Relaxed structures: amorphous Ge18As13Te56.6Se12.4

A learned potential made each cell by melting and quenching, and set its density. DFT then relaxed only the atoms.

A cell of the glass (As10Ge14Se10Te45), relaxed in r2SCAN-D3:
79
Lattice="13.928 0 0 0 13.928 0 0 0 13.928" pbc="T T T"
Ge 0.734 10.549 0.035
As 4.084 7.54 0.523
Te 5.425 0.764 0.82
Te 5.228 5.139 0.817
Se 1.868 6.693 0.82
Te 0.957 3.336 0.971
Se 9.868 9.73 1.058
Te 2.024 12.632 1.109
Te 7.514 2.493 1.275
Ge 11.034 7.694 1.558
Ge 0.855 8.673 1.707
Te 6.209 11.029 1.68
Te 13.388 1.109 1.787
Te 11.359 3.121 2.012
Te 9.122 6.015 2.116
Te 10.269 13.064 2.325
Ge 8.278 9.926 2.817
As 4.614 8.256 2.9
Te 3.896 1.199 3.005
Te 12.914 7.82 3.315
Te 2.566 9.75 3.412
As 6.789 12.975 3.45
Ge 10.29 1.409 3.619
Te 8.405 7.705 4.213
As 8.908 11.868 4.23
Ge 13.837 1.574 4.413
Te 7.903 2.047 4.399
Te 0.872 3.944 4.409
Te 5.488 4.775 4.426
Te 3.386 6.537 4.391
Te 1.589 13.609 5.037
Se 11.746 1.129 5.538
Se 5.42 12.847 5.474
As 0.12 10.4 5.769
Te 11.454 10.523 6.116
Te 6.944 9.364 6.749
Te 9.288 5.236 6.77
Te 11.765 6.386 6.794
Ge 8.665 1.661 6.931
Te 2.328 2.78 6.905
Te 5.911 5.412 7.142
As 0.359 12.502 7.108
Ge 6.798 11.949 7.202
Se 0.662 8.672 7.35
Te 9.288 12.991 7.456
Te 3.102 9.383 7.562
Ge 10.969 8.645 7.832
Te 3.19 5.14 7.943
Te 6.278 1.94 8.075
Te 12.353 3.123 8.587
Ge 9.703 3.264 8.574
Te 2.397 11.965 8.607
Te 8.573 8.837 8.873
Te 2.845 1.172 9.431
Se 5.91 11.982 9.435
Ge 6.897 0.144 9.888
As 9.341 13.872 9.955
Te 12.451 8.927 10.176
Se 12.788 13.601 10.236
Te 5.979 5.301 10.445
Ge 7.628 3.181 10.473
Te 12.556 4.875 10.729
As 10.074 5.859 10.699
Te 1.908 3.366 10.92
Te 5.338 8.424 10.903
Ge 11.997 11.517 11.25
Te 9.401 11.847 11.551
Se 6.535 1.389 11.848
Te 1.746 9.645 11.763
As 10.627 7.96 11.952
Te 12.181 1.232 12.131
Te 4.136 10.928 12.158
Te 2.634 13.498 12.438
As 0.859 1.791 12.704
Te 9.164 4.365 12.757
Ge 6.919 5.779 12.841
Te 7.275 8.375 12.837
Se 12.259 7.119 13.513
Se 12.428 11.278 13.568

A cell of the glass (As10Ge14Se10Te44), relaxed in r2SCAN-D3:
78
Lattice="13.8618 0 0 0 13.8618 0 0 0 13.8618" pbc="T T T"
Te 3.547 7.027 0.028
Te 4.769 3.782 0.063
Te 10.271 13.831 0.158
Se 13.514 1.498 0.679
As 13.331 7.566 0.741
Ge 10.856 8.285 0.653
Se 9.135 6.575 0.759
As 1.921 0.937 1.119
Te 6.433 1.965 1.283
Se 0.36 9.778 1.286
Ge 5.732 6.867 1.654
Ge 4.18 10.126 1.744
Se 6.325 9.265 2.061
Te 9.735 1.835 2.184
As 1.693 12.719 2.491
Te 10.27 9.901 2.63
Te 4.272 12.591 2.603
Te 2.133 3.043 2.681
Te 11.894 4.387 2.72
Ge 9.704 5.747 2.909
Te 2.116 9.14 3.094
Te 13.324 6.734 3.22
Te 11.83 0.61 3.654
Te 7.804 4.231 3.874
Te 4.216 6.762 4.038
Ge 10.006 7.857 4.203
Te 4.094 2.392 4.502
Te 0.981 13.137 5.035
Te 7.947 0.038 5.129
Ge 6.466 6.095 5.11
As 13.651 10.789 5.259
Se 7.922 8.023 5.535
Te 10.396 1.242 5.894
Te 11.58 8.051 6.216
Te 3.856 10.355 6.47
Te 2.531 2.255 6.741
Te 12.126 4.213 6.927
As 11.885 11.683 6.889
Te 1.314 9.444 6.982
Te 7.54 11.304 6.96
Te 6.824 1.514 7.158
Se 6.082 5.25 7.326
Te 3.437 12.858 7.509
As 4.215 6.69 7.623
Te 9.563 4.815 7.719
Te 2.063 4.95 7.711
Ge 9.401 7.52 7.739
Se 13.195 13.354 8.082
Ge 7.304 13.262 8.665
Se 11.921 10.213 8.806
Se 7.334 9.698 9.086
Te 12.917 2.873 9.238
Te 0.043 7.085 9.322
Te 4.871 2.702 9.887
Ge 13.386 11.786 9.879
Te 5.023 12.842 9.927
As 5.184 10.118 10.037
Ge 3.163 4.647 10.154
As 4.134 6.911 10.215
As 1.698 10.634 10.304
Te 9.306 13.008 10.308
Ge 13.53 4.914 10.755
Te 6.596 6.401 10.943
Te 10.151 6.743 10.858
Te 1.596 0.597 11.045
Te 0.423 8.701 11.565
Ge 6.243 3.951 11.747
Te 8.655 3.08 11.767
Se 1.646 4.288 11.942
Ge 13.041 1.09 12.107
Te 10.227 9.266 12.162
Te 12.308 12.355 12.209
Ge 8.375 0.543 12.309
Te 2.29 12.155 12.395
Te 6.101 9.976 12.494
Te 11.744 5.256 12.591
As 3.634 9.536 13.263
Te 6.157 13.627 13.481

A cell of the glass (As10Ge14Se10Te44), relaxed in r2SCAN-D3:
78
Lattice="13.8618 0 0 0 13.8618 0 0 0 13.8618" pbc="T T T"
As 9.978 6.383 0.115
Te 3.704 5.956 0.169
Te 5.372 9.986 0.437
Te 6.46 5.159 0.726
Te 12.521 6.356 0.837
Te 9.368 3.924 0.896
Te 2.597 3.435 1.18
Ge 12.665 8.941 1.301
Se 10.497 10.009 1.436
Ge 0.978 1.231 1.46
Ge 4.946 2.054 1.571
Se 12.679 2.381 1.918
Te 0.396 12.504 2.376
Te 3.632 9.348 2.49
Te 4.083 13.466 2.461
As 6.219 6.677 2.914
As 11.8 13.191 3.166
Ge 1.045 5.345 3.286
Ge 9.299 4.358 3.513
Te 13.83 9.23 3.624
Ge 10.64 11.083 3.612
Te 8.416 12.52 3.658
Te 8.68 6.86 3.755
Te 7.364 2.778 4.245
Ge 13.056 2.436 4.274
Te 12.617 6.754 4.394
Te 4.916 5.087 4.591
Te 5.54 9.991 4.556
Te 2.797 6.912 4.673
Te 2.867 0.203 4.9
Se 1.172 3.538 4.953
Te 11.178 4 5.319
Te 12.598 0.141 5.511
Te 10.328 9.602 5.69
Te 1.962 11.618 5.757
Te 7.939 11.552 6.241
As 8.595 1.552 6.261
Te 6.308 0.169 6.487
As 4.214 10.727 6.729
Te 13.25 6.697 7.219
Te 4.509 3.009 7.545
Te 6.649 7 7.525
As 3.397 8.55 7.78
Te 0.704 8.987 7.822
Te 11.94 11.257 7.861
Se 1.028 1.631 7.96
Te 9.303 7.097 8.13
Te 8.672 3.212 8.3
As 12.65 2.343 8.36
Ge 6.376 4.533 8.472
Te 10.002 13.144 8.884
As 1.69 3.954 8.985
Ge 5.728 0.991 9.105
Te 3.456 13.365 9.247
Se 13.237 4.224 9.778
Te 7.128 11.695 9.818
Te 13.73 12.363 9.852
Ge 12.064 0.473 9.964
Se 3.614 9.225 10.132
Se 2.337 6.358 10.169
Ge 4.624 11.365 10.403
Ge 9.259 7.614 10.714
Te 2.768 2.79 11.13
Te 6.385 4.82 11.085
Te 8.872 1.496 11.43
Ge 3.799 5.125 11.474
Te 10.462 9.785 11.491
Se 7.124 8.173 11.556
Se 10.174 5.632 11.688
As 7.967 10.417 12.009
As 11.436 1.307 12.237
Te 0.901 0.408 12.728
Se 4.219 11.752 12.838
Te 5.127 0.896 12.968
Te 0.176 9.809 13.113
Te 10.936 12.834 13.369
Te 7.728 0.231 13.672
Ge 13.487 12.259 13.707

A cell of the glass (As10Ge14Se9Te44), relaxed in r2SCAN-D3:
77
Lattice="13.8041 0 0 0 13.8041 0 0 0 13.8041" pbc="T T T"
Te 13.704 8.89 0.407
Te 8.641 11.207 0.532
Te 12.457 13.661 0.5
Te 4.893 12.699 1.084
Te 9.953 5.258 1.261
Te 5.081 8.376 1.273
Te 8.429 1.383 1.541
Te 6.013 4.889 1.733
Te 0.615 5.54 1.922
Ge 0.18 2.974 2.046
As 10.752 10.874 2.001
As 6.675 11.18 2.302
Te 0.442 12.472 2.28
Ge 10.945 0.911 2.403
Ge 8.215 3.855 2.632
Te 2.212 1.47 2.892
Te 10.607 8.556 3.253
Se 11.959 2.798 3.395
Ge 7.845 13.2 3.352
Te 7.964 7.886 3.493
Te 2.387 9.993 3.463
Te 3.728 3.56 3.908
Te 10.457 12.632 4.046
Te 0.768 6.09 4.706
Te 0.2 8.759 4.714
Se 6.696 0.322 5.192
Te 8.34 4.234 5.216
Se 3.668 11.289 5.259
Te 7.713 9.974 5.38
Te 4.376 7.265 5.836
Ge 5.231 9.669 6.169
Ge 8.167 1.866 6.283
Te 0.617 2.589 6.532
Se 13.546 12.482 6.469
Te 10.692 1.26 6.602
Te 3.314 3.193 6.635
Te 11.045 10.108 6.578
Te 10.923 7.402 7.176
Te 3.569 13.792 7.596
Ge 0.977 0.269 7.777
Se 1.479 6.167 8.044
Te 8.416 11.862 8.092
Te 8.414 6.997 8.176
As 3.6 7.36 8.395
As 12.431 11.633 8.425
Te 6.908 2.213 8.486
Ge 10.541 13.233 8.497
Se 1.589 10.21 8.635
Te 12.464 3.871 8.738
Te 5.55 10.014 8.787
Ge 3.474 11.597 9.072
Te 5.446 5.67 9.235
As 6.663 13.47 9.268
Ge 0.884 4.627 9.763
Se 12.954 8.242 9.803
Se 2.527 2.956 10.031
Te 0.036 0.07 10.146
Te 9.001 8.14 10.667
Se 11.063 4.874 10.778
Ge 1.094 9.242 10.756
Te 10.438 0.389 10.902
Ge 3.997 4.54 11.076
Te 3.625 12.812 11.384
Ge 12.413 6.67 11.466
As 3.241 8.202 11.503
Te 7.773 13.475 11.6
Te 7.878 3.945 11.681
Te 5.517 2.689 12.107
As 0.518 5.245 12.131
Te 0.319 11.04 12.465
As 2.761 6.081 12.659
Te 7.019 7.999 12.709
As 4.932 11.064 12.839
Te 11.206 8.005 13.314
Te 13.414 2.356 13.368
Ge 7.71 5.645 13.678
As 3.205 9.486 13.678

A cell of the glass (As10Ge14Se10Te44), relaxed in r2SCAN-D3:
78
Lattice="13.8618 0 0 0 13.8618 0 0 0 13.8618" pbc="T T T"
Se 10.581 7.877 0.037
Ge 10.175 10.15 0.478
Se 13.48 11.939 0.534
Te 12.366 3.65 0.561
Te 0.849 7.635 0.576
Te 1.307 3.48 0.685
Te 3.147 13.804 0.787
Ge 6.9 2.321 1.004
Te 4.356 2.861 1.439
Te 7.706 10.197 1.352
Te 5.074 5.594 1.561
As 1.052 1.099 1.828
Ge 7.931 12.696 1.927
As 11.863 11.055 2.13
Se 12.874 5.966 2.227
Ge 10.759 7.056 2.322
Te 10.556 13.401 2.316
Te 8.557 5.642 2.639
Te 4.112 9.01 2.883
Ge 1.908 7.604 2.978
Te 8.141 2.313 3.31
Te 3.008 12.358 3.514
Te 6.522 0.023 3.825
Te 10.485 8.961 4.176
Te 2.096 1.064 4.305
Te 2.179 5.311 4.317
Se 12.347 3.097 4.488
As 7.87 8.467 4.596
Te 0.227 8.794 4.603
Te 5.549 5.766 5.339
As 8.198 6.124 5.256
Te 4.386 8.443 5.613
Te 12.79 13.041 5.586
Te 11.766 5.292 5.783
Ge 0.307 6.41 5.779
Se 7.014 11.868 5.83
Ge 10.118 12.425 5.875
Se 9.486 1.004 6.143
Ge 11.812 1.491 6.159
Te 2.717 11.184 6.186
Te 7.55 9.327 7.081
Ge 4.921 12.205 7.07
Te 4.39 0.88 7.346
Te 11.633 8.118 7.45
Te 7.78 3.273 7.727
Se 1.294 6.636 7.964
Se 10.274 11.86 8.314
Te 12.352 2.531 8.498
Te 9.207 7.737 8.686
As 8.313 13.054 8.941
Ge 9.857 2.825 9.28
Ge 13.252 7.183 9.314
As 4.156 4.571 9.388
Se 4.099 9.018 9.355
Te 0.905 10.791 9.442
Ge 5.058 11.211 9.36
Te 6.732 5.224 9.501
Te 13.365 13.16 9.618
As 5.259 0.859 9.818
Se 1.763 2.344 10.035
Te 7.339 11.221 10.604
Te 10.025 5.13 10.682
Te 9.196 0.832 10.841
Te 3.675 12.899 10.897
As 3.961 2.648 10.968
Te 12.743 5.272 11.069
Te 13.578 8.976 11.139
As 1.085 0.498 11.401
Te 2.979 5.888 11.392
Ge 4.241 8.169 11.623
Te 10.396 11.506 12.109
Te 6.719 7.618 12.305
Te 12.343 1.587 12.352
As 5.838 5.197 12.926
Te 8.213 3.966 13.343
Te 3.019 9.457 13.531
Ge 11.659 13.236 13.587
Te 7.021 13.855 13.696

A cell of the glass (As10Ge14Se10Te44), relaxed in r2SCAN-D3:
78
Lattice="13.8618 0 0 0 13.8618 0 0 0 13.8618" pbc="T T T"
Te 5.602 5.09 0.088
Te 8.499 3.671 0.577
Te 13.274 2.355 0.68
Te 1.789 9.878 0.811
Ge 7.373 7.486 0.951
Te 6.563 9.962 0.972
Te 11.438 6.145 1.06
Te 10.201 1.658 1.58
Te 4.638 1.301 2.598
As 4.527 9.714 2.677
Te 11.959 9.699 2.979
Ge 0.672 9.246 3.078
Se 4.494 7.313 3.165
Se 12.941 13.669 3.368
As 12.072 6.488 3.628
Te 0.83 6.633 3.592
Te 3.117 12.98 3.829
Te 8.793 7.215 4.019
Se 9.543 12.001 3.958
Te 1.174 3.024 4.253
Te 3.937 3.314 4.336
Se 7.384 3.321 4.36
Te 11.575 3.983 4.483
Ge 11.917 11.833 4.5
Ge 0.974 0.428 4.738
Ge 6.273 7.731 4.733
Te 5.958 10.282 4.862
Ge 9.139 4.803 5.018
Te 1.759 10.475 5.009
Se 6.439 13.747 5.723
Ge 8.78 12.804 6.042
Ge 7.517 2.004 6.37
Ge 3.02 5.817 6.537
Te 9.933 1.137 6.879
As 13.092 7.006 6.956
Te 11.285 8.87 6.975
Te 12.454 11.564 7.079
Te 0.229 0.211 7.18
Te 5.533 7.05 7.178
Se 9.203 4.907 7.39
Te 1.698 8.096 7.651
Te 8.25 10.844 7.694
Te 3.924 11.249 7.802
Se 5.97 2.84 8.004
As 5.327 13.47 8.044
Ge 6.955 5.01 8.208
Te 12.875 3.423 8.467
Se 2.872 4.628 8.667
Te 12.425 6.05 9.274
Te 7.362 12.651 9.528
Te 8.908 7.798 9.559
As 1.884 6.504 9.828
Ge 2.863 11.992 10.093
Te 3.308 0.69 10.205
As 0.372 11.83 10.299
Te 9.182 2.379 10.36
Te 4.144 7.791 10.562
Te 7.374 5.726 10.659
Te 0.393 3.028 10.869
Te 0.165 9.254 10.859
Te 10.138 10.985 11.103
As 11.157 0.962 11.33
As 8.047 9.35 11.514
Te 5.274 3.212 11.85
Te 4.131 10.797 12.048
As 12.06 3.072 12.307
Ge 7.621 2.23 12.414
Ge 2.443 0.4 12.692
Te 0.154 12.962 12.661
Se 9.102 7.9 13.143
Se 7.582 13.815 13.063
Te 3.717 7.061 13.172
Ge 9.95 0.106 13.326
As 13.458 9.106 13.419
Te 13.727 6.484 13.522
Te 10.703 11.495 13.736
Te 2.105 2.706 13.793
Te 4.345 12.96 13.846
